Trigonal SiBiSe3 from first principles

SiBiSe3 was built from SiBiTe3 (P-31m; itself a constructed crystal) by replacing Te by Se.

How was it computed?
We optimised the atoms and lattice with plane-wave HSE06+D3 in VASP, keeping the symmetry. For comparison we relaxed it with r2SCAN+D3(BJ) (our DFT code) and the machine-learned potential PET-OMAD-S+D3(BJ).

Computing times, on virtual CPUs of a shared AMD EPYC server
Method | k-points | One run
HSE06+D3 (VASP) | 2×2×2 | not given
r2SCAN+D3(BJ) (our DFT code) | 4×4×4 | 46 s on 1 CPU
TASK (VASP) | 4×4×4 | not given
r2SCAN+rVV10 (VASP) | 4×4×4 | not given
LC-ωPBE (our DFT code) | 2×2×2 | 52 s on 1 CPU
PET-OMAD-S+D3(BJ) | n/a | under 1 s on 1 CPU
One run is the wall time to compute the 10-atom cell from scratch, at fixed geometry with those k-points, plus any analysis of its bands, orbitals and charges, which differs between methods. Semilocal runs correct the energies, forces and stresses of HSE06+D3 (VASP) for a coarse k-mesh, and a single run's time leaves them out.

Spin-orbit coupling is left out of the properties listed below, though the crystal holds Bi. HSE06+D3 (VASP): In tests on layered crystals, this functional mostly had a layer's own lattice within 1%, but put the layers 2 to 3% too far apart. The HSE06+D3 k-mesh is coarse, which can put its gap about 0.1 eV off.

What does the calculation predict?
Property | HSE06+D3 | r2SCAN+D3(BJ) | PET-OMAD-S+D3(BJ)
Band gap (eV) | 1.38 | 0.95 | n/a
Formation energy (eV/atom) | n/a | −0.478 | −0.387
Volume per atom (Å³) | 28.01 | 27.48 | 24.78
Bulk modulus (GPa) | n/a | n/a | 34
Harmonic-mean electron mass (m_e) | n/a | 0.357 | n/a

In HSE06+D3 the valence edge is mainly Se p. LC-ωPBE typically makes a semiconductor's gap 4.5 eV too wide. The hybrid LC-ωPBE in our DFT code disagrees on the band gap, giving 5.09 eV. rVV10 in our DFT code disagrees on the harmonic-mean electron mass, giving 0.133 m_e.

What is known of its stability?
At 0 K, HSE06+D3 finds no imaginary vibration at the zone centre.

Where are the atoms?
data_SiBiSe3
_symmetry_space_group_name_H-M 'P-31m'
_symmetry_Int_Tables_number 162
_cell_length_a 6.785
_cell_length_b 6.785
_cell_length_c 7.026
_cell_angle_alpha 90
_cell_angle_beta 90
_cell_angle_gamma 120
loop_
_atom_site_label
_atom_site_fract_x
_atom_site_fract_y
_atom_site_fract_z
Si1 0 0 0.1625
Se1 0 0.3195 0.2639
Bi1 0.3333 0.6667 0